Relaxed point defects in PdSiSe3 (C2/m)

Each is one defect in a periodic cell, named by the atoms that it adds and removes. Nearby atoms may have rearranged, and its site needn't be the most stable one. Unless it was free, the lattice is the bulk crystal's, which may come from another functional.

One interstitial S atom (Pd10SSe30Si10, charge -2), relaxed in r2SCAN+rVV10:
51
Lattice="-2.8211 0 9.055 7.3011 -8.9466 0.2147 7.3011 8.9466 0.2147" pbc="T T T"
Se 5.341 -5.357 0.53
Se 5.356 -1.803 0.53
Se 5.315 5.369 0.525
Se 5.502 1.824 0.597
Se 12.788 -0.034 0.821
Si 5.495 0.032 1.949
Si 5.488 -7.183 1.954
Si 5.482 -3.579 1.967
Si 5.45 3.764 2.195
Si 5.442 6.977 2.201
Se 7.709 3.514 2.804
Se 7.705 7.22 2.801
Se 7.566 -7.127 2.896
Se 7.599 -3.58 2.9
Se 7.57 -0.031 2.898
Se 3.384 3.047 3.057
Se 10.666 -1.272 3.276
Se 3.701 -3.577 3.418
Se 3.697 -0.118 3.374
Se 10.991 1.907 3.593
Pd 10.278 -3.584 3.894
S 5.275 5.371 3.851
Pd 0.329 0.003 4.32
Pd 7.77 5.369 4.448
Pd 7.632 1.786 4.538
Pd 7.642 -5.357 4.584
Pd 7.647 -1.803 4.586
Pd 4.178 1.715 4.928
Pd 4.294 -5.344 5.021
Pd 4.293 -1.815 5.022
Pd 11.469 0.067 5.143
Se 0.824 -1.788 5.919
Se 0.868 1.784 5.947
Se 8.121 3.579 6.137
Se 8.195 -3.581 6.215
Se 8.163 0.005 6.162
Se 4.207 3.566 6.541
Se 4.212 7.169 6.546
Se 4.287 -7.157 6.68
Se 4.28 -3.579 6.724
Se 4.282 -0.002 6.69
Si 6.216 3.549 7.465
Si 6.221 7.178 7.467
Si 6.377 -7.169 7.576
Si 6.378 -3.582 7.596
Si 6.371 -0.003 7.577
Se -0.663 -0.017 8.748
Se 6.448 5.367 8.893
Se 6.563 -5.376 9.023
Se 6.575 -1.787 9.027
Se 6.635 1.806 8.955

One interstitial S atom (Pd10SSe30Si10), loosely relaxed in r2SCAN+rVV10:
51
Lattice="-2.8211 0 9.055 7.3011 -8.9466 0.2147 7.3011 8.9466 0.2147" pbc="T T T"
Se 5.244 -5.392 0.505
Se 5.243 -1.758 0.505
Se 5.27 5.373 0.636
Se 5.276 1.915 0.688
Se 12.567 -0.119 0.906
Si 5.47 -3.571 1.901
Si 5.474 -7.191 1.952
Si 5.479 0.052 1.952
Si 5.527 3.769 2.262
Si 5.529 6.988 2.261
Se 7.841 7.264 2.64
Se 7.835 3.462 2.654
Se 7.601 -7.132 2.77
Se 7.57 -3.581 2.781
Se 7.602 -0.037 2.782
Se 3.431 3.475 3.35
Se 3.731 -3.571 3.418
Se 3.703 -0.034 3.396
Se 10.73 -1.676 3.556
Se 10.997 1.833 3.61
S 5.776 5.373 3.993
Pd 0.368 0.004 4.197
Pd 8.059 5.361 4.255
Pd 7.665 1.775 4.423
Pd 7.543 -5.37 4.458
Pd 7.539 -1.803 4.468
Pd 4.225 -5.359 5.015
Pd 4.236 -1.789 5.016
Pd 4.107 1.78 4.987
Pd 3.691 5.374 4.972
Pd 11.418 0.014 5.195
Se 0.878 -1.765 5.812
Se 0.777 1.792 5.836
Se 8.175 3.542 6.036
Se 8.047 -3.591 6.071
Se 8.072 -0.016 6.058
Se 4.173 -7.158 6.677
Se 4.194 -3.575 6.7
Se 4.166 0.005 6.685
Se 4.106 3.542 6.679
Se 4.107 7.197 6.67
Si 6.296 3.575 7.393
Si 6.301 7.138 7.386
Si 6.299 -7.165 7.484
Si 6.292 -0.013 7.489
Si 6.299 -3.59 7.561
Se -0.757 -0.044 8.642
Se 6.522 5.364 8.83
Se 6.546 1.82 8.864
Se 6.536 -5.398 8.958
Se 6.537 -1.775 8.958

One interstitial S atom (Pd10SSe30Si10, charge +2), loosely relaxed in r2SCAN+rVV10:
51
Lattice="-2.8211 0 9.055 7.3011 -8.9466 0.2147 7.3011 8.9466 0.2147" pbc="T T T"
Se 5.379 -1.804 0.424
Se 5.347 1.79 0.436
Se 5.361 5.359 0.411
Se 5.296 -5.332 0.477
Se 12.659 0.084 0.625
Se 2.107 -0.603 1.565
Si 5.737 -0.01 1.795
Si 5.397 -7.099 1.933
Si 5.499 -3.559 1.926
Si 5.512 3.585 1.904
Si 12.667 -1.743 1.97
Se 7.747 0.003 2.84
Se 7.605 3.585 2.828
Se 7.573 -3.566 2.897
Se 7.437 -7.068 2.962
Se 7.382 7.243 2.989
Se 3.669 -3.556 3.316
Se 3.675 3.557 3.267
Se 4.038 -0.043 3.375
Se 10.962 -1.791 3.468
Se 10.87 1.807 3.504
Pd 0.184 0.068 4.403
Pd 7.589 -1.755 4.548
Pd 7.588 1.795 4.511
Pd 7.644 5.367 4.513
Pd 7.502 -5.294 4.618
Pd 4.212 5.363 4.841
Pd 4.186 -5.368 4.897
Pd 4.245 1.814 4.91
Pd 4.287 -1.833 4.958
Pd 11.484 0.006 5.066
Se 0.895 -1.773 5.907
Se 0.813 1.84 5.97
Se 8.132 0.031 6.134
Se 8.098 3.58 6.104
Se 8.085 -3.513 6.193
Se 4.136 -7.168 6.547
Se 4.21 7.144 6.502
Se 4.162 -3.617 6.618
Se 4.227 0.013 6.603
Se 4.158 3.608 6.554
Si 6.225 -7.055 7.427
Si 6.311 7.067 7.363
Si 6.314 0.014 7.525
Si 6.26 3.577 7.48
Si 6.253 -3.567 7.555
S -0.982 -0.055 8.39
Se 6.484 1.825 8.946
Se 6.471 5.387 8.899
Se 6.409 -5.401 8.988
Se 6.445 -1.767 8.984

One interstitial S atom (Pd10SSe30Si10, charge -1, atomic moments summing to 0.8 μB), loosely relaxed in r2SCAN+rVV10:
51
Lattice="-2.8211 0 9.055 7.3011 -8.9466 0.2147 7.3011 8.9466 0.2147" pbc="T T T"
Se 5.233 -5.383 0.502
Se 5.234 -1.768 0.51
Se 5.275 5.372 0.642
Se 5.267 1.899 0.671
Se 12.562 -0.101 0.888
Si 5.457 -7.19 1.945
Si 5.449 -3.574 1.913
Si 5.461 0.053 1.948
Si 5.525 3.758 2.268
Si 5.52 6.998 2.266
Se 7.821 3.414 2.628
Se 7.821 7.314 2.61
Se 7.582 -7.121 2.767
Se 7.553 -3.577 2.782
Se 7.586 -0.042 2.774
Se 3.428 3.426 3.326
Se 3.703 -3.571 3.422
Se 3.691 -0.04 3.398
Se 10.717 -1.634 3.533
Se 10.983 1.835 3.606
S 5.777 5.376 3.99
Pd 0.358 0.019 4.196
Pd 8.063 5.37 4.217
Pd 7.662 1.759 4.423
Pd 7.542 -5.364 4.462
Pd 7.54 -1.798 4.471
Pd 4.23 -5.362 5.015
Pd 4.24 -1.792 5.02
Pd 4.121 1.766 4.99
Pd 3.685 5.371 4.951
Pd 11.42 0.023 5.193
Se 0.869 -1.735 5.826
Se 0.789 1.799 5.842
Se 8.17 3.517 6.047
Se 8.069 -3.588 6.077
Se 8.088 -0.02 6.068
Se 4.188 -7.156 6.683
Se 4.205 -3.579 6.706
Se 4.188 -0.002 6.697
Se 4.14 3.521 6.684
Se 4.13 7.215 6.673
Si 6.312 3.551 7.404
Si 6.308 7.16 7.394
Si 6.313 -7.166 7.492
Si 6.312 -0.012 7.503
Si 6.311 -3.591 7.556
Se -0.751 -0.025 8.665
Se 6.522 5.365 8.827
Se 6.558 1.8 8.895
Se 6.54 -5.391 8.963
Se 6.545 -1.786 8.962

One interstitial S atom (Pd10SSe30Si10, charge +1, atomic moments summing to 0.8 μB), loosely relaxed in r2SCAN+rVV10:
51
Lattice="-2.8211 0 9.055 7.3011 -8.9466 0.2147 7.3011 8.9466 0.2147" pbc="T T T"
Se 5.17 -5.383 0.529
Se 5.163 -1.756 0.513
Se 5.244 5.376 0.63
Se 5.247 1.89 0.679
Se 12.526 -0.086 0.891
Si 5.33 -3.561 1.915
Si 5.422 -7.175 1.975
Si 5.423 0.038 1.972
Si 5.477 3.745 2.234
Si 5.489 7.033 2.216
Se 7.78 3.428 2.607
Se 7.807 7.281 2.586
Se 7.566 -7.13 2.749
Se 7.439 -3.593 2.777
Se 7.562 -0.053 2.762
Se 3.666 -0.026 3.447
Se 3.419 3.477 3.392
Se 3.617 -3.566 3.512
Se 10.721 -1.661 3.588
Se 10.957 1.834 3.65
S 5.769 5.404 3.932
Pd 0.362 -0.003 4.162
Pd 8.047 5.347 4.196
Pd 7.541 -5.38 4.439
Pd 7.544 -1.814 4.446
Pd 7.654 1.761 4.393
Pd 4.114 1.783 5.027
Pd 3.743 5.379 5.022
Pd 4.214 -5.357 5.054
Pd 4.231 -1.78 5.061
Pd 11.432 0.022 5.226
Se 0.914 -1.776 5.763
Se 0.814 1.776 5.804
Se 8.132 -3.602 6.025
Se 8.111 -0.022 6.027
Se 8.194 3.537 5.987
Se 4.213 -7.154 6.707
Se 4.278 -3.572 6.736
Se 4.198 0.009 6.725
Se 4.152 3.543 6.712
Se 4.169 7.209 6.696
Si 6.349 3.577 7.392
Si 6.369 7.136 7.384
Si 6.353 -7.172 7.479
Si 6.342 -0.014 7.478
Si 6.399 -3.594 7.563
Se -0.705 -0.047 8.644
Se 6.565 5.364 8.828
Se 6.585 -1.774 8.95
Se 6.608 1.82 8.853
Se 6.593 -5.405 8.955
